Relaxed structures from a DFT study of the fcc Cu(001) / Ni-terminated CsCl-type NiAl(001) junction

They can include metastable forms and reference structures, such as a clean host or a free molecule. Learned potentials proposed many of the starting structures, and made any amorphous part.

The stack (Al12Cu35Ni16), relaxed in r2SCAN under constraints:
63
Lattice="5.6906 0 0 0 5.6906 0 0 0 35" pbc="T T F"
Cu 1.707 0.569 6.5
Cu 5.122 1.707 6.5
Cu 2.845 2.845 6.5
Cu 0.569 3.983 6.5
Cu 3.983 5.121 6.5
Cu 0 0 8.271
Cu 3.414 1.138 8.271
Cu 1.138 2.276 8.271
Cu 4.552 3.414 8.271
Cu 2.276 4.552 8.271
Cu 1.707 0.569 10.042
Cu 5.122 1.707 10.042
Cu 2.845 2.845 10.042
Cu 0.569 3.983 10.042
Cu 3.983 5.121 10.042
Cu 3.418 1.135 11.808
Cu 1.135 2.273 11.808
Cu 4.555 3.418 11.81
Cu 2.273 4.555 11.809
Cu 0 5.69 11.822
Cu 2.843 2.845 13.55
Cu 1.718 0.565 13.582
Cu 5.126 1.715 13.584
Cu 0.564 3.974 13.586
Cu 3.975 5.127 13.587
Cu 0.008 0.004 15.317
Cu 3.411 1.188 15.356
Cu 1.184 2.273 15.356
Cu 4.502 3.409 15.351
Cu 2.275 4.507 15.354
Cu 1.732 0.433 17.092
Cu 5.246 1.715 17.078
Cu 0.436 3.964 17.061
Cu 3.982 5.246 17.054
Cu 2.818 2.865 17.362
Ni 4.108 1.42 19.07
Ni 1.329 1.545 19.075
Ni 4.217 4.208 19.091
Ni 1.442 4.31 19.095
Al 2.774 0.029 20.415
Al 5.622 0.028 20.361
Al 2.778 2.866 20.443
Al 5.617 2.868 20.416
Ni 1.34 1.447 21.882
Ni 4.199 1.435 21.883
Ni 1.351 4.304 21.88
Ni 4.209 4.295 21.88
Al 2.775 0.025 23.311
Al 5.621 0.024 23.311
Al 2.775 2.871 23.309
Al 5.62 2.871 23.311
Ni 1.352 1.448 24.742
Ni 4.197 1.448 24.742
Ni 1.352 4.293 24.742
Ni 4.197 4.293 24.742
Al 2.775 0.025 26.186
Al 5.62 0.025 26.186
Al 2.775 2.87 26.186
Al 5.62 2.87 26.186
Ni 1.352 1.448 27.63
Ni 4.197 1.448 27.63
Ni 1.352 4.293 27.63
Ni 4.197 4.293 27.63

The stack (Al12Cu35Ni16), relaxed in r2SCAN under constraints:
63
Lattice="5.6906 0 0 0 5.6906 0 0 0 35" pbc="T T F"
Cu 1.707 0.569 6.5
Cu 5.122 1.707 6.5
Cu 2.845 2.845 6.5
Cu 0.569 3.983 6.5
Cu 3.983 5.121 6.5
Cu 0 0 8.271
Cu 3.414 1.138 8.271
Cu 1.138 2.276 8.271
Cu 4.552 3.414 8.271
Cu 2.276 4.552 8.271
Cu 1.707 0.569 10.042
Cu 5.122 1.707 10.042
Cu 2.845 2.845 10.042
Cu 0.569 3.983 10.042
Cu 3.983 5.121 10.042
Cu 3.416 1.133 11.808
Cu 1.135 2.273 11.811
Cu 4.554 3.418 11.809
Cu 2.272 4.553 11.813
Cu 0.001 5.689 11.822
Cu 1.717 0.562 13.589
Cu 5.123 1.717 13.577
Cu 2.843 2.837 13.553
Cu 0.561 3.976 13.594
Cu 3.976 5.123 13.586
Cu 5.682 0.024 15.321
Cu 2.286 4.496 15.348
Cu 3.424 1.177 15.364
Cu 1.171 2.268 15.356
Cu 4.499 3.399 15.359
Cu 0.455 4.002 17.022
Cu 1.743 0.431 17.053
Cu 5.257 1.751 17.148
Cu 3.988 5.218 17.085
Cu 2.767 2.776 17.361
Ni 4.039 1.192 19.056
Ni 1.288 1.301 19.119
Ni 4.188 3.977 19.055
Ni 1.364 4.059 19.121
Al 2.736 2.64 20.447
Al 5.552 2.628 20.425
Al 2.727 5.472 20.415
Al 5.557 5.487 20.368
Ni 1.289 1.209 21.884
Ni 4.141 1.197 21.892
Ni 1.295 4.065 21.885
Ni 4.155 4.06 21.893
Al 2.719 2.633 23.317
Al 5.565 2.631 23.319
Al 2.718 5.477 23.319
Al 5.567 5.478 23.319
Ni 1.296 1.209 24.75
Ni 4.142 1.209 24.75
Ni 1.296 4.054 24.75
Ni 4.142 4.054 24.75
Al 2.719 2.631 26.195
Al 5.564 2.631 26.195
Al 2.719 5.476 26.195
Al 5.564 5.476 26.195
Ni 1.296 1.209 27.639
Ni 4.142 1.209 27.639
Ni 1.296 4.054 27.639
Ni 4.142 4.054 27.639

The stack (Al12Cu35Ni16), relaxed in r2SCAN under constraints:
63
Lattice="5.6906 0 0 0 5.6906 0 0 0 35" pbc="T T F"
Cu 1.707 0.569 6.5
Cu 5.122 1.707 6.5
Cu 2.845 2.845 6.5
Cu 0.569 3.983 6.5
Cu 3.983 5.121 6.5
Cu 0 0 8.271
Cu 3.414 1.138 8.271
Cu 1.138 2.276 8.271
Cu 4.552 3.414 8.271
Cu 2.276 4.552 8.271
Cu 1.707 0.569 10.042
Cu 5.122 1.707 10.042
Cu 2.845 2.845 10.042
Cu 0.569 3.983 10.042
Cu 3.983 5.121 10.042
Cu 3.42 1.138 11.807
Cu 1.132 2.277 11.806
Cu 4.553 3.419 11.817
Cu 2.276 4.553 11.81
Cu 5.69 5.687 11.819
Cu 1.72 0.57 13.562
Cu 5.122 1.708 13.583
Cu 2.833 2.847 13.559
Cu 0.567 3.974 13.593
Cu 3.984 5.131 13.596
Cu 0.055 0.019 15.327
Cu 4.498 3.393 15.33
Cu 3.386 1.178 15.362
Cu 1.17 2.246 15.365
Cu 2.273 4.549 15.355
Cu 0.469 3.915 17.011
Cu 4.062 5.197 16.99
Cu 5.136 1.701 17.084
Cu 1.806 0.441 17.268
Cu 2.743 2.985 17.3
Ni 3.715 1.622 19.029
Ni 0.929 1.813 19.02
Ni 3.705 4.533 19.139
Ni 0.967 4.57 19.137
Al 2.315 0.314 20.428
Al 5.192 0.302 20.376
Al 2.343 3.107 20.433
Al 5.16 3.121 20.384
Ni 0.895 1.72 21.888
Ni 3.762 1.7 21.887
Ni 0.903 4.558 21.875
Ni 3.757 4.557 21.874
Al 2.328 0.287 23.309
Al 5.177 0.285 23.31
Al 2.331 3.135 23.309
Al 5.173 3.137 23.31
Ni 0.907 1.711 24.741
Ni 3.752 1.711 24.741
Ni 0.907 4.557 24.741
Ni 3.752 4.557 24.741
Al 2.329 0.289 26.185
Al 5.175 0.289 26.185
Al 2.329 3.134 26.185
Al 5.175 3.134 26.185
Ni 0.907 1.711 27.629
Ni 3.752 1.711 27.629
Ni 0.907 4.557 27.629
Ni 3.752 4.557 27.629

The stack (Al12Cu35Ni16), relaxed in r2SCAN under constraints:
63
Lattice="5.6906 0 0 0 5.6906 0 0 0 35" pbc="T T F"
Cu 1.707 0.569 6.5
Cu 5.122 1.707 6.5
Cu 2.845 2.845 6.5
Cu 0.569 3.983 6.5
Cu 3.983 5.121 6.5
Cu 0 0 8.271
Cu 3.414 1.138 8.271
Cu 1.138 2.276 8.271
Cu 4.552 3.414 8.271
Cu 2.276 4.552 8.271
Cu 1.707 0.569 10.042
Cu 5.122 1.707 10.042
Cu 2.845 2.845 10.042
Cu 0.569 3.983 10.042
Cu 3.983 5.121 10.042
Cu 3.423 1.136 11.816
Cu 1.139 2.276 11.788
Cu 4.544 3.415 11.816
Cu 2.278 4.56 11.815
Cu 5.69 5.682 11.815
Cu 1.716 0.597 13.566
Cu 5.152 1.698 13.566
Cu 2.816 2.852 13.567
Cu 0.562 3.954 13.566
Cu 3.984 5.121 13.614
Cu 0.086 0.009 15.296
Cu 3.405 1.223 15.299
Cu 4.565 3.326 15.296
Cu 2.19 4.54 15.298
Cu 1.139 2.273 15.571
Cu 3.985 5.117 16.689
Cu 2.327 0.915 17.478
Cu 5.481 1.08 17.48
Cu 2.491 3.456 17.475
Cu 5.639 3.619 17.48
Ni 3.984 2.266 19.008
Ni 1.141 5.11 19.009
Ni 3.984 5.112 19.003
Ni 1.142 2.268 19.122
Al 2.574 0.834 20.371
Al 5.399 0.832 20.37
Al 2.573 3.7 20.372
Al 5.396 3.698 20.371
Ni 1.14 2.266 21.841
Ni 3.986 2.265 21.845
Ni 1.14 5.111 21.845
Ni 3.986 5.111 21.836
Al 2.563 0.843 23.273
Al 5.408 0.843 23.273
Al 2.563 3.688 23.272
Al 5.408 3.688 23.273
Ni 1.14 2.265 24.704
Ni 3.986 2.265 24.704
Ni 1.14 5.11 24.704
Ni 3.986 5.11 24.704
Al 2.563 0.842 26.148
Al 5.408 0.842 26.148
Al 2.563 3.688 26.148
Al 5.408 3.688 26.148
Ni 1.14 2.265 27.592
Ni 3.986 2.265 27.592
Ni 1.14 5.11 27.592
Ni 3.986 5.11 27.592

The stack (Al12Cu34Ni16), relaxed in r2SCAN under constraints:
62
Lattice="5.6906 0 0 0 5.6906 0 0 0 35" pbc="T T F"
Cu 1.707 0.569 6.5
Cu 5.122 1.707 6.5
Cu 2.845 2.845 6.5
Cu 0.569 3.983 6.5
Cu 3.983 5.121 6.5
Cu 0 0 8.271
Cu 3.414 1.138 8.271
Cu 1.138 2.276 8.271
Cu 4.552 3.414 8.271
Cu 2.276 4.552 8.271
Cu 1.707 0.569 10.042
Cu 5.122 1.707 10.042
Cu 2.845 2.845 10.042
Cu 0.569 3.983 10.042
Cu 3.983 5.121 10.042
Cu 3.408 1.143 11.817
Cu 1.145 2.272 11.817
Cu 4.558 3.421 11.816
Cu 2.277 4.553 11.788
Cu 5.686 5.684 11.816
Cu 1.707 0.524 13.587
Cu 5.122 1.706 13.554
Cu 2.847 2.89 13.586
Cu 0.615 3.984 13.586
Cu 3.94 5.122 13.586
Cu 3.399 1.259 15.303
Cu 1.152 2.157 15.301
Cu 4.674 3.429 15.301
Cu 5.571 5.675 15.305
Cu 2.28 4.553 15.57
Cu 3.778 0.117 17.283
Cu 1.035 0.365 17.279
Cu 3.534 3.06 17.285
Cu 0.786 3.306 17.281
Ni 5.129 1.711 18.689
Ni 2.282 1.712 18.79
Ni 2.281 4.558 18.792
Ni 5.13 4.558 18.787
Al 0.848 0.298 20.112
Al 3.715 0.301 20.111
Al 0.851 3.123 20.112
Al 3.718 3.126 20.111
Ni 2.284 1.712 21.585
Ni 5.128 1.712 21.598
Ni 2.284 4.557 21.577
Ni 5.128 4.558 21.585
Al 0.862 0.288 23.018
Al 3.705 0.288 23.018
Al 0.862 3.137 23.018
Al 3.705 3.137 23.018
Ni 2.284 1.713 24.453
Ni 5.129 1.713 24.453
Ni 2.284 4.558 24.453
Ni 5.129 4.558 24.453
Al 0.861 0.29 25.897
Al 3.706 0.29 25.897
Al 0.861 3.135 25.897
Al 3.706 3.135 25.897
Ni 2.284 1.713 27.341
Ni 5.129 1.713 27.341
Ni 2.284 4.558 27.341
Ni 5.129 4.558 27.341

The stack (Al12Cu36Ni16), relaxed in r2SCAN under constraints:
64
Lattice="5.6906 0 0 0 5.6906 0 0 0 35" pbc="T T F"
Cu 1.707 0.569 6.5
Cu 5.122 1.707 6.5
Cu 2.845 2.845 6.5
Cu 0.569 3.983 6.5
Cu 3.983 5.121 6.5
Cu 0 0 8.271
Cu 3.414 1.138 8.271
Cu 1.138 2.276 8.271
Cu 4.552 3.414 8.271
Cu 2.276 4.552 8.271
Cu 1.707 0.569 10.042
Cu 5.122 1.707 10.042
Cu 2.845 2.845 10.042
Cu 0.569 3.983 10.042
Cu 3.983 5.121 10.042
Cu 0.001 0 11.836
Cu 3.42 1.134 11.8
Cu 1.134 2.268 11.81
Cu 4.559 3.422 11.809
Cu 2.273 4.556 11.8
Cu 2.848 2.845 13.541
Cu 1.752 0.573 13.592
Cu 5.105 1.717 13.58
Cu 0.589 3.972 13.577
Cu 3.943 5.116 13.591
Cu 0.001 5.687 15.183
Cu 1.276 2.338 15.3
Cu 4.421 3.351 15.305
Cu 3.386 1.107 15.533
Cu 2.312 4.583 15.525
Cu 5.451 1.577 16.858
Cu 0.261 4.104 16.856
Cu 1.627 0.175 17.641
Cu 4.085 5.504 17.637
Cu 1.684 2.669 17.904
Cu 4.036 3.012 17.912
Ni 5.648 1.378 19.259
Ni 0.072 4.303 19.258
Ni 2.944 1.307 19.368
Ni 2.773 4.374 19.369
Al 1.438 2.812 20.617
Al 4.282 2.869 20.617
Al 1.401 0.031 20.703
Al 4.319 5.651 20.702
Ni 0.005 1.443 22.123
Ni 2.873 1.428 22.126
Ni 0.025 4.237 22.122
Ni 2.849 4.252 22.126
Al 1.441 2.836 23.561
Al 4.281 2.844 23.561
Al 1.437 5.689 23.556
Al 4.286 5.682 23.556
Ni 0.017 1.417 24.99
Ni 2.862 1.417 24.99
Ni 0.017 4.262 24.99
Ni 2.862 4.262 24.99
Al 1.439 2.84 26.434
Al 4.285 2.84 26.434
Al 1.439 5.685 26.434
Al 4.285 5.685 26.434
Ni 0.017 1.417 27.878
Ni 2.862 1.417 27.878
Ni 0.017 4.262 27.878
Ni 2.862 4.262 27.878

One of the parted halves (Al12Ni16), relaxed in r2SCAN with the first 12 atoms held:
28
Lattice="5.6906 0 0 0 5.6906 0 0 0 35" pbc="T T F"
Ni 1.352 1.448 24.742
Ni 4.197 1.448 24.742
Ni 1.352 4.293 24.742
Ni 4.197 4.293 24.742
Al 2.775 0.025 26.186
Al 5.62 0.025 26.186
Al 2.775 2.87 26.186
Al 5.62 2.87 26.186
Ni 1.352 1.448 27.63
Ni 4.197 1.448 27.63
Ni 1.352 4.293 27.63
Ni 4.197 4.293 27.63
Ni 1.353 1.449 19.068
Ni 4.196 1.449 19.067
Ni 1.353 4.293 19.068
Ni 4.197 4.293 19.067
Al 2.775 0.026 20.364
Al 5.62 0.026 20.362
Al 2.775 2.871 20.364
Al 5.62 2.871 20.363
Ni 1.352 1.448 21.895
Ni 4.198 1.448 21.895
Ni 1.352 4.294 21.895
Ni 4.198 4.293 21.895
Al 2.775 0.025 23.304
Al 5.62 0.025 23.304
Al 2.775 2.87 23.303
Al 5.62 2.871 23.304
